Relaxed structures from a DFT study of these cases:
- an O vacancy with added N near the interface of orthorhombic Hf0.5Zr0.5O2(100) on amorphous SiO2
- an O vacancy near the interface of orthorhombic Hf0.5Zr0.5O2(100) on amorphous SiO2

They can include metastable forms and reference structures, such as a clean host or a free molecule. Learned potentials proposed many of the starting structures, and made any amorphous part.

A periodic cell (Hf25NO173Si37Zr25, charge -4, net moment 1 μB), relaxed in r2SCAN:
261
Lattice="11.3069 0 0 0.0483 11.343 0 0 0 25.8547" pbc="T T T"
O 11.194 10.261 0.041
O 2.888 5.979 0.104
O 9.703 7.977 0.074
O 6.747 1.004 0.191
O 9.324 1.863 0.216
O 4.945 7.587 0.201
O 4.859 4.064 0.347
O 0.394 6.808 0.276
O 7.285 8.775 0.268
O 2.461 10.903 0.367
Zr 9.137 4.102 0.879
Zr 2.402 1.859 0.983
Hf 1.107 5.022 1.032
Hf 3.577 9.295 1.081
Zr 11.274 8.597 1.229
Zr 4.625 5.769 1.29
Zr 6.862 10.591 1.331
Hf 10.472 0.653 1.449
Hf 5.903 2.761 1.371
Hf 8.208 7.304 1.538
O 10.983 3.597 1.75
O 8.843 10.813 1.724
O 4.236 1.582 1.763
O 6.576 6.138 1.772
O 1.881 8.43 1.841
O 7.668 3.302 2.416
O 9.077 5.454 2.433
O 5.235 10.079 2.366
O 0.957 1.097 2.463
O 2.045 3.4 2.455
O 3.102 5.582 2.597
O 4.168 7.875 2.649
O 9.913 7.975 2.624
O 11.053 10.272 2.684
O 6.462 1.001 2.764
O 5.224 4.079 2.927
O 0.643 6.144 2.902
O 7.443 8.975 2.86
O 2.986 10.715 3.025
O 9.783 1.643 3.113
Zr 4.58 0.495 3.623
Zr 0.237 2.888 3.627
Zr 7.134 5.219 3.608
Zr 2.401 7.338 3.614
Zr 9.275 9.768 3.718
Hf 7.92 1.861 4.028
Hf 3.431 4.095 4.006
Hf 10.166 6.351 4.008
Hf 5.687 8.54 3.958
Hf 1.252 10.913 3.997
O 3.486 2.003 4.432
O 10.324 4.234 4.513
O 5.741 6.516 4.481
O 1.228 8.817 4.471
O 8.109 11.153 4.547
O 0.506 1.316 5.042
O 5.082 10.336 5.006
O 7.287 3.583 5.091
O 2.741 5.833 5.098
O 9.527 8.166 5.09
O 1.675 3.585 5.231
O 3.913 8.111 5.242
O 6.171 1.317 5.332
O 8.517 5.804 5.291
O 10.734 10.42 5.277
O 4.647 4.25 5.722
O 0.161 6.557 5.695
O 6.949 8.809 5.656
O 2.485 11.109 5.711
O 9.164 2.022 5.76
Zr 2.308 1.846 6.293
Zr 9.106 4.07 6.33
Zr 4.562 6.363 6.271
Zr 0.069 8.648 6.267
Zr 6.852 10.915 6.286
Hf 10.374 0.659 6.635
Hf 1.344 5.174 6.649
Hf 8.119 7.442 6.597
Hf 3.65 9.693 6.598
Hf 5.863 2.909 6.658
O 4.145 1.736 7.139
O 6.417 6.24 7.11
O 1.932 8.546 7.097
O 10.96 3.995 7.167
O 8.685 10.843 7.162
O 0.841 1.164 7.623
O 9.896 7.971 7.646
O 5.397 10.252 7.627
O 3.116 5.702 7.695
O 7.619 3.449 7.751
O 11.048 10.251 7.834
O 2.008 3.427 7.924
O 8.75 5.715 7.866
O 4.286 8.005 7.857
O 6.529 1.185 7.972
O 7.514 8.584 8.318
O 9.758 1.767 8.426
O 5.216 3.973 8.427
O 0.737 6.27 8.364
O 3.051 10.806 8.377
Zr 6.91 5.237 8.933
Zr 2.512 7.462 8.883
Zr 9.231 9.772 8.896
Zr 4.719 0.678 8.952
Zr 0.207 2.918 8.984
Hf 10.18 6.445 9.172
Hf 1.219 10.858 9.2
Hf 5.703 8.734 9.281
Hf 7.928 1.944 9.361
Hf 3.397 4.045 9.4
O 1.153 8.765 9.582
O 5.685 6.631 9.707
O 10.227 4.346 9.775
O 3.485 1.991 9.892
O 8.231 11.285 9.938
O 0.588 1.254 10.155
O 9.564 8.183 10.224
O 5.215 10.503 10.209
O 2.752 5.883 10.296
O 7.292 3.719 10.441
O 8.38 6 10.42
O 10.695 10.41 10.376
O 3.948 8.262 10.528
O 1.547 3.683 10.608
O 6.165 1.493 10.654
O 11.167 6.514 11.034
O 7.004 8.95 10.972
O 4.669 4.337 11.085
O 2.205 10.735 11.143
O 9.165 2.218 11.164
Zr 0.194 8.629 11.444
Zr 9.066 4.3 11.48
Zr 4.428 6.465 11.495
Zr 2.175 1.601 11.594
Hf 10.054 0.445 11.698
Zr 6.732 10.976 11.678
Hf 8.245 7.582 11.831
Hf 1.27 5.468 11.915
Hf 5.884 3.058 12.117
O 6.387 6.401 12.184
N 1.862 7.943 12.23
Hf 3.235 9.414 12.33
O 10.892 4.083 12.522
O 8.488 11.119 12.57
O 0.212 1.539 12.713
O 9.897 8.2 12.897
O 3.12 5.709 12.98
O 8.786 5.828 13.015
O 11.026 10.348 12.991
O 3.417 0.953 13.072
O 5.148 10.362 13.07
O 6.062 1.254 13.158
O 1.921 3.316 13.314
O 7.451 3.808 13.269
O 4.63 7.747 13.268
Si 0.302 2.968 13.42
Si 6.13 7.256 13.597
O 7.318 8.299 13.573
O 4.582 3.414 13.668
Si 4.772 0.46 13.781
O 0.851 5.83 13.899
Si 10.352 9.29 14.011
Si 7.819 5.16 14.144
O 2.656 9.831 14.237
Si 3.184 3.53 14.413
Si 2.341 6.108 14.416
O 6.516 6.039 14.657
O 11.089 2.812 14.912
O 0.263 8.704 14.903
O 9.201 9.626 15.121
Si 1.843 8.902 15.239
O 2.924 4.867 15.302
O 2.527 7.427 15.329
O 4.765 0.614 15.435
O 2.869 2.349 15.508
O 8.713 4.979 15.498
O 0.378 0.332 15.969
Si 11.12 1.827 16.175
Si 4.108 1.787 16.359
O 9.5 7.368 16.492
O 9.563 1.627 16.592
O 5.1 3.081 16.564
Si 9.197 8.965 16.601
Si 9.415 5.771 16.722
O 1.736 9.563 16.761
O 10.822 5.041 17.086
Si 0.505 10.536 17.145
O 0.593 2.659 17.331
O 7.53 3.032 17.395
O 7.758 9.162 17.396
O 10.398 9.736 17.403
Si 6.054 3.518 17.779
O 3.668 1.376 17.887
Si 8.77 2.153 17.883
Si 11.123 3.829 18.13
O 8.632 5.536 18.109
O 6.088 5.101 18.166
O 0.692 0.074 18.5
O 8.22 0.877 18.694
O 9.788 3.092 18.737
Si 7.073 8.898 18.863
Si 7.333 5.777 18.993
O 5.579 2.683 19.082
O 7.296 7.356 19.239
O 5.468 9.055 19.187
Si 4.242 1.815 19.353
O 0.699 4.343 19.355
O 1.346 6.901 19.699
O 7.809 9.905 19.891
Si 8.477 0 20.019
O 0.686 9.397 19.969
Si 0.331 10.955 19.993
O 4.665 0.484 20.141
O 10.078 11.124 20.271
O 3.305 2.647 20.403
O 7.481 5.06 20.424
Si 1.191 5.444 20.397
O 3.143 8.697 20.491
Si 1.592 8.242 20.579
Si 4.751 8.778 20.643
O 2.65 5.08 20.949
O 1.024 0.449 21.136
O 5.098 4.34 21.202
O 7.916 0.829 21.257
O 5.294 7.43 21.351
Si 3.587 3.886 21.458
Si 4.681 0.142 21.732
Si 6.601 4.593 21.698
O 0.181 5.564 21.655
O 5.142 9.933 21.715
O 1.002 8.001 22.067
O 7.259 3.227 22.225
O 3.253 0.344 22.384
Si 7.221 1.637 22.442
O 5.702 1.098 22.533
Si 1.694 0.652 22.591
O 6.536 5.73 22.841
Si 0.446 6.665 22.84
Si 5.513 6.993 22.913
O 3.406 3.652 23.045
O 1.421 2.151 23.127
O 4.113 6.647 23.603
O 10.406 6.813 23.693
O 1.2 10.928 23.68
O 8.055 1.348 23.785
O 1.66 6.243 23.78
O 6.217 8.183 23.757
Si 2.517 2.85 24.168
Si 2.86 6.946 24.648
O 3.3 1.698 24.949
O 2.712 8.48 25.097
Si 7.904 1.854 25.305
Si 10.194 6.466 25.302
Si 5.912 8.621 25.282
Si 1.144 11.086 25.287
O 1.886 3.591 25.497
O 10.723 4.83 25.524
O 7.404 3.36 25.613
O 5.232 10.05 25.618
O 0.609 1.224 25.771
O 8.64 5.899 25.759

A periodic cell (Hf25NO173Si37Zr25, charge -3), relaxed in r2SCAN:
261
Lattice="11.3069 0 0 0.0483 11.343 0 0 0 25.8547" pbc="T T T"
O 11.191 10.263 0.043
O 2.879 5.975 0.118
O 9.697 7.973 0.068
O 6.742 1.001 0.2
O 9.317 1.861 0.221
O 4.939 7.585 0.202
O 0.382 6.799 0.28
O 7.279 8.767 0.264
O 4.848 4.051 0.36
O 2.46 10.898 0.371
Zr 9.13 4.095 0.877
Zr 2.405 1.856 0.975
Hf 1.094 5.008 1.01
Hf 3.573 9.28 1.065
Zr 11.27 8.594 1.218
Zr 4.623 5.764 1.288
Zr 6.857 10.583 1.323
Hf 10.471 0.65 1.444
Hf 5.902 2.753 1.376
Hf 8.205 7.3 1.529
O 8.842 10.807 1.726
O 4.234 1.575 1.772
O 10.977 3.587 1.75
O 6.574 6.131 1.771
O 1.875 8.427 1.847
O 7.67 3.297 2.423
O 9.073 5.449 2.438
O 5.234 10.076 2.365
O 0.956 1.094 2.464
O 2.045 3.4 2.46
O 3.124 5.58 2.62
O 4.167 7.876 2.647
O 9.911 7.969 2.619
O 11.054 10.265 2.683
O 6.465 0.996 2.775
O 5.231 4.063 2.942
O 0.649 6.135 2.909
O 7.442 8.973 2.859
O 2.985 10.713 3.038
O 9.783 1.635 3.12
Zr 4.578 0.487 3.618
Zr 0.24 2.883 3.619
Zr 7.132 5.212 3.605
Zr 2.399 7.331 3.604
Zr 9.273 9.765 3.703
Hf 5.685 8.534 3.949
Hf 7.921 1.856 4.025
Hf 3.435 4.088 4.01
Hf 10.172 6.345 3.998
Hf 1.249 10.909 3.991
O 3.49 1.995 4.45
O 10.328 4.229 4.52
O 5.737 6.51 4.487
O 1.227 8.811 4.48
O 8.114 11.149 4.557
O 0.508 1.311 5.04
O 5.085 10.329 5.008
O 7.288 3.579 5.098
O 2.741 5.829 5.113
O 9.531 8.159 5.086
O 1.679 3.578 5.245
O 3.909 8.11 5.242
O 8.517 5.801 5.289
O 10.729 10.415 5.276
O 6.171 1.311 5.35
O 4.651 4.245 5.736
O 0.161 6.548 5.702
O 6.951 8.805 5.659
O 2.483 11.105 5.722
O 9.165 2.023 5.768
Zr 2.31 1.835 6.286
Zr 9.109 4.071 6.318
Zr 4.568 6.361 6.26
Zr 0.069 8.64 6.253
Zr 6.858 10.902 6.277
Hf 10.371 0.652 6.616
Hf 1.348 5.171 6.646
Hf 8.124 7.437 6.586
Hf 3.657 9.689 6.588
Hf 5.87 2.907 6.658
O 6.422 6.234 7.116
O 1.93 8.56 7.113
O 4.14 1.744 7.179
O 10.965 3.993 7.174
O 8.683 10.85 7.179
O 0.831 1.153 7.61
O 9.895 7.971 7.648
O 5.395 10.258 7.633
O 3.128 5.685 7.712
O 7.624 3.447 7.759
O 11.043 10.24 7.827
O 8.761 5.71 7.866
O 4.287 8.004 7.854
O 6.538 1.177 7.995
O 2.006 3.412 7.954
O 7.516 8.587 8.319
O 9.77 1.77 8.44
O 5.226 3.96 8.445
O 0.744 6.28 8.366
O 3.062 10.822 8.394
Zr 4.741 0.675 8.949
Zr 6.922 5.241 8.926
Zr 2.514 7.469 8.877
Zr 9.234 9.767 8.892
Zr 0.191 2.919 8.966
Hf 10.185 6.449 9.169
Hf 1.212 10.846 9.158
Hf 5.705 8.729 9.273
Hf 7.935 1.956 9.368
Hf 3.406 4.086 9.373
O 1.185 8.786 9.611
O 5.678 6.624 9.704
O 10.256 4.354 9.79
O 3.519 1.997 10.005
O 8.287 11.303 9.988
O 0.646 1.247 10.123
O 9.57 8.185 10.225
O 5.225 10.506 10.203
O 2.737 5.881 10.294
O 7.299 3.727 10.449
O 8.385 6.005 10.416
O 10.715 10.413 10.373
O 3.942 8.265 10.524
O 6.184 1.494 10.655
O 1.594 3.629 10.656
O 11.172 6.516 11.041
O 7.009 8.96 10.962
O 4.653 4.327 11.088
O 9.173 2.232 11.176
O 2.234 10.837 11.169
Zr 2.178 1.583 11.527
Zr 9.07 4.315 11.49
Zr 4.427 6.464 11.487
Zr 0.179 8.627 11.455
Hf 9.995 0.423 11.685
Zr 6.728 10.977 11.684
Hf 8.244 7.59 11.832
Hf 1.261 5.444 11.919
Hf 5.908 3.074 12.12
O 6.38 6.409 12.18
N 1.854 7.987 12.248
Hf 3.245 9.414 12.34
O 10.889 4.071 12.529
O 0.262 1.534 12.624
O 8.466 11.115 12.607
O 9.888 8.214 12.902
O 3.459 1.057 13
O 3.105 5.728 12.962
O 8.784 5.843 13.014
O 10.999 10.371 12.989
O 5.13 10.403 13.061
O 6.083 1.279 13.158
O 4.625 7.771 13.247
O 1.916 3.303 13.297
O 7.455 3.828 13.265
Si 0.3 2.937 13.402
O 4.575 3.433 13.645
Si 6.123 7.273 13.59
O 7.305 8.321 13.558
Si 4.777 0.506 13.767
O 0.844 5.836 13.887
Si 10.344 9.306 14.021
Si 7.817 5.179 14.15
O 2.665 9.865 14.23
Si 3.181 3.534 14.404
Si 2.333 6.12 14.405
O 6.51 6.059 14.65
O 11.058 2.734 14.871
O 0.274 8.724 14.885
O 9.199 9.628 15.135
Si 1.851 8.921 15.227
O 2.915 4.875 15.281
O 2.537 7.445 15.298
O 4.748 0.641 15.412
O 2.86 2.356 15.494
O 8.705 4.987 15.498
O 0.369 0.308 15.973
Si 11.094 1.795 16.174
Si 4.097 1.805 16.359
O 9.508 7.366 16.483
O 9.541 1.601 16.591
O 5.082 3.103 16.555
Si 9.202 8.961 16.616
Si 9.413 5.772 16.727
O 1.753 9.556 16.753
O 10.816 5.03 17.073
Si 0.519 10.519 17.155
O 0.572 2.65 17.306
O 7.518 3.043 17.368
O 7.765 9.152 17.41
O 10.413 9.718 17.411
Si 6.046 3.533 17.771
O 3.663 1.381 17.878
Si 8.742 2.15 17.873
Si 11.11 3.817 18.12
O 8.632 5.543 18.113
O 6.088 5.113 18.162
O 0.731 0.05 18.505
O 8.164 0.891 18.688
O 9.772 3.083 18.72
Si 7.071 8.895 18.877
Si 7.333 5.78 19.001
O 5.572 2.692 19.068
O 5.462 9.043 19.181
Si 4.24 1.817 19.348
O 0.688 4.33 19.343
O 7.303 7.356 19.265
O 1.323 6.892 19.691
O 7.795 9.916 19.899
Si 8.458 0.014 20.008
O 0.637 9.381 19.998
Si 0.322 10.948 19.991
O 4.67 0.486 20.131
O 10.067 11.159 20.21
O 3.298 2.642 20.396
O 7.478 5.044 20.423
Si 1.178 5.433 20.387
O 3.121 8.702 20.46
Si 1.575 8.232 20.575
Si 4.728 8.772 20.63
O 2.64 5.075 20.938
O 1.001 0.438 21.144
O 5.09 4.337 21.198
O 7.928 0.838 21.262
O 5.257 7.421 21.346
Si 3.578 3.883 21.448
Si 4.675 0.137 21.721
Si 6.592 4.587 21.697
O 0.175 5.546 21.653
O 5.12 9.924 21.704
O 1.023 7.974 22.074
O 7.243 3.225 22.241
O 3.247 0.35 22.371
Si 7.215 1.633 22.444
O 5.702 1.081 22.53
Si 1.687 0.644 22.587
O 6.524 5.731 22.835
Si 0.445 6.644 22.838
Si 5.495 6.988 22.905
O 3.395 3.648 23.037
O 1.411 2.141 23.132
O 4.102 6.636 23.611
O 10.403 6.802 23.69
O 6.2 8.179 23.749
O 1.206 10.918 23.682
O 8.046 1.342 23.79
O 1.645 6.216 23.797
Si 2.512 2.844 24.159
Si 2.847 6.931 24.649
O 3.298 1.699 24.95
O 2.698 8.466 25.104
Si 7.897 1.849 25.306
Si 10.186 6.461 25.295
Si 5.906 8.614 25.273
Si 1.145 11.083 25.285
O 1.881 3.585 25.494
O 10.714 4.821 25.522
O 7.397 3.355 25.622
O 5.228 10.045 25.616
O 0.61 1.221 25.773
O 8.636 5.894 25.761

A periodic cell (Hf25NO173Si37Zr25, charge -2, net moment 1 μB), relaxed in r2SCAN:
261
Lattice="11.3069 0 0 0.0483 11.343 0 0 0 25.8547" pbc="T T T"
O 9.688 7.972 0.048
O 11.191 10.249 0.048
O 2.878 5.981 0.129
O 6.742 1.013 0.188
O 9.315 1.861 0.246
O 4.943 7.605 0.21
O 7.276 8.794 0.247
O 0.366 6.79 0.293
O 4.863 4.075 0.364
O 2.453 10.902 0.37
Zr 9.122 4.104 0.91
Zr 2.405 1.844 0.969
Hf 1.095 4.989 0.979
Hf 3.564 9.282 1.054
Zr 11.273 8.589 1.225
Zr 4.632 5.785 1.291
Zr 6.846 10.615 1.315
Hf 10.463 0.627 1.448
Hf 5.905 2.76 1.365
Hf 8.21 7.336 1.461
O 8.822 10.772 1.737
O 4.237 1.586 1.77
O 10.951 3.627 1.779
O 6.587 6.157 1.789
O 1.867 8.434 1.855
O 7.677 3.305 2.42
O 2.035 3.407 2.447
O 5.252 10.09 2.38
O 0.943 1.09 2.463
O 9.012 5.515 2.484
O 3.151 5.589 2.635
O 4.162 7.899 2.646
O 9.885 7.941 2.602
O 11.039 10.245 2.692
O 6.468 1.008 2.762
O 0.67 6.136 2.915
O 7.438 8.849 2.884
O 5.246 4.06 2.951
O 2.988 10.726 3.039
O 9.782 1.63 3.113
Zr 4.579 0.51 3.62
Zr 0.252 2.87 3.621
Zr 7.099 5.173 3.617
Zr 2.416 7.339 3.617
Zr 9.263 9.734 3.724
Hf 7.929 1.846 4.026
Hf 3.432 4.093 4.017
Hf 10.261 6.32 4.017
Hf 5.643 8.592 3.958
Hf 1.246 10.902 3.994
O 3.488 2.003 4.448
O 10.335 4.241 4.51
O 5.779 6.553 4.475
O 1.225 8.804 4.481
O 8.098 11.135 4.535
O 0.505 1.306 5.038
O 5.069 10.349 5.018
O 7.294 3.58 5.086
O 2.749 5.832 5.118
O 9.552 8.126 5.067
O 1.679 3.578 5.239
O 8.508 5.828 5.247
O 3.914 8.115 5.244
O 6.178 1.315 5.343
O 10.717 10.406 5.277
O 6.965 8.822 5.647
O 4.671 4.261 5.72
O 0.182 6.538 5.706
O 2.471 11.103 5.721
O 9.167 2.028 5.76
Zr 2.306 1.831 6.295
Zr 9.104 4.087 6.313
Zr 4.575 6.369 6.269
Zr 0.073 8.647 6.271
Zr 6.858 10.909 6.291
Hf 10.369 0.656 6.624
Hf 8.121 7.441 6.589
Hf 3.649 9.7 6.608
Hf 5.867 2.905 6.666
Hf 1.364 5.16 6.666
O 6.426 6.237 7.107
O 1.932 8.561 7.113
O 4.14 1.744 7.172
O 10.961 3.992 7.165
O 8.684 10.853 7.17
O 0.832 1.154 7.612
O 9.896 7.969 7.636
O 5.398 10.259 7.635
O 7.628 3.447 7.744
O 3.142 5.684 7.711
O 8.763 5.71 7.849
O 4.289 8.002 7.846
O 11.043 10.242 7.828
O 2.006 3.415 7.949
O 6.537 1.18 7.988
O 7.516 8.587 8.308
O 9.771 1.766 8.433
O 5.228 3.954 8.44
O 0.75 6.277 8.364
O 3.061 10.824 8.391
Zr 6.925 5.237 8.933
Zr 2.52 7.468 8.89
Zr 9.23 9.768 8.899
Zr 4.747 0.676 8.961
Zr 0.19 2.918 8.972
Hf 10.188 6.444 9.169
Hf 1.212 10.846 9.168
Hf 5.708 8.726 9.279
Hf 7.938 1.952 9.372
Hf 3.41 4.078 9.387
O 1.183 8.785 9.604
O 5.681 6.619 9.695
O 10.253 4.352 9.782
O 3.515 1.994 10.001
O 8.278 11.299 9.972
O 0.639 1.247 10.127
O 9.573 8.182 10.215
O 5.219 10.503 10.204
O 2.739 5.875 10.291
O 7.302 3.724 10.441
O 8.387 6.001 10.408
O 10.712 10.411 10.373
O 3.944 8.258 10.512
O 6.182 1.49 10.651
O 1.595 3.627 10.652
O 7.015 8.959 10.949
O 11.169 6.511 11.037
O 4.657 4.323 11.085
O 9.176 2.227 11.17
O 2.229 10.834 11.167
Zr 2.177 1.581 11.536
Zr 9.071 4.313 11.493
Zr 4.425 6.46 11.491
Zr 0.18 8.622 11.456
Hf 10.008 0.422 11.693
Zr 6.728 10.973 11.688
Hf 8.246 7.588 11.831
Hf 1.262 5.449 11.926
Hf 5.909 3.07 12.131
O 6.379 6.412 12.172
N 1.86 7.972 12.229
Hf 3.245 9.409 12.346
O 10.892 4.069 12.525
O 0.267 1.534 12.628
O 8.47 11.114 12.596
O 9.889 8.211 12.896
O 3.464 1.053 12.995
O 3.111 5.724 12.964
O 8.783 5.842 13.008
O 11.003 10.363 12.988
O 5.131 10.4 13.058
O 6.086 1.273 13.157
O 4.625 7.774 13.239
O 1.919 3.3 13.296
O 7.459 3.829 13.26
Si 0.302 2.939 13.408
O 7.304 8.326 13.544
O 4.575 3.428 13.642
Si 6.124 7.275 13.585
Si 4.779 0.502 13.77
O 0.849 5.833 13.889
Si 10.345 9.298 14.023
Si 7.82 5.18 14.152
O 2.659 9.857 14.222
Si 3.183 3.526 14.41
Si 2.339 6.114 14.411
O 6.511 6.062 14.642
O 11.056 2.735 14.872
O 0.278 8.708 14.876
O 9.201 9.622 15.133
Si 1.851 8.914 15.229
O 2.919 4.867 15.284
O 2.546 7.442 15.296
O 4.749 0.636 15.412
O 2.862 2.344 15.492
O 8.707 4.989 15.496
O 0.368 0.306 15.971
Si 11.091 1.793 16.176
Si 4.099 1.798 16.364
O 9.509 7.365 16.48
O 9.537 1.599 16.588
O 5.08 3.099 16.554
Si 9.201 8.959 16.618
Si 9.413 5.772 16.731
O 1.752 9.553 16.749
O 10.815 5.027 17.073
Si 0.519 10.517 17.154
O 0.572 2.646 17.306
O 7.515 3.045 17.365
O 7.766 9.151 17.411
O 10.415 9.717 17.408
Si 6.044 3.534 17.77
O 3.666 1.372 17.882
Si 8.738 2.151 17.87
Si 11.108 3.813 18.12
O 8.63 5.546 18.114
O 6.086 5.114 18.161
O 0.738 0.041 18.506
O 8.158 0.892 18.685
O 9.769 3.082 18.718
Si 7.071 8.897 18.879
Si 7.329 5.782 19.001
O 5.569 2.696 19.07
O 5.462 9.052 19.184
O 0.69 4.324 19.342
O 7.297 7.358 19.269
Si 4.241 1.816 19.35
O 1.317 6.891 19.689
O 7.8 9.917 19.901
Si 8.457 0.018 20.005
O 0.616 9.373 20.008
Si 0.318 10.944 19.989
O 4.674 0.492 20.144
O 10.068 11.176 20.211
O 3.295 2.642 20.396
O 7.474 5.046 20.425
Si 1.177 5.43 20.381
O 3.113 8.712 20.45
Si 1.571 8.231 20.57
Si 4.72 8.778 20.625
O 2.638 5.079 20.94
O 1.013 0.426 21.14
O 5.087 4.339 21.204
O 7.928 0.845 21.26
O 5.239 7.423 21.345
Si 3.575 3.884 21.443
Si 4.679 0.139 21.731
Si 6.59 4.591 21.698
O 0.178 5.539 21.653
O 5.11 9.922 21.71
O 1.038 7.964 22.079
O 7.237 3.231 22.252
O 3.255 0.358 22.391
Si 7.219 1.637 22.442
O 5.711 1.072 22.548
Si 1.689 0.635 22.583
O 6.518 5.739 22.836
Si 0.448 6.637 22.831
Si 5.486 6.992 22.898
O 3.387 3.647 23.035
O 1.404 2.127 23.14
O 4.099 6.642 23.623
O 10.404 6.793 23.686
O 6.189 8.188 23.746
O 1.204 10.91 23.683
O 8.063 1.354 23.789
O 1.634 6.212 23.817
Si 2.508 2.839 24.149
Si 2.842 6.929 24.651
O 3.299 1.707 24.959
O 2.69 8.463 25.119
Si 7.911 1.859 25.3
Si 10.189 6.451 25.283
Si 5.895 8.635 25.261
Si 1.137 11.08 25.28
O 1.871 3.58 25.488
O 10.703 4.809 25.52
O 7.414 3.365 25.629
O 5.22 10.063 25.623
O 0.596 1.212 25.78
O 8.634 5.891 25.771
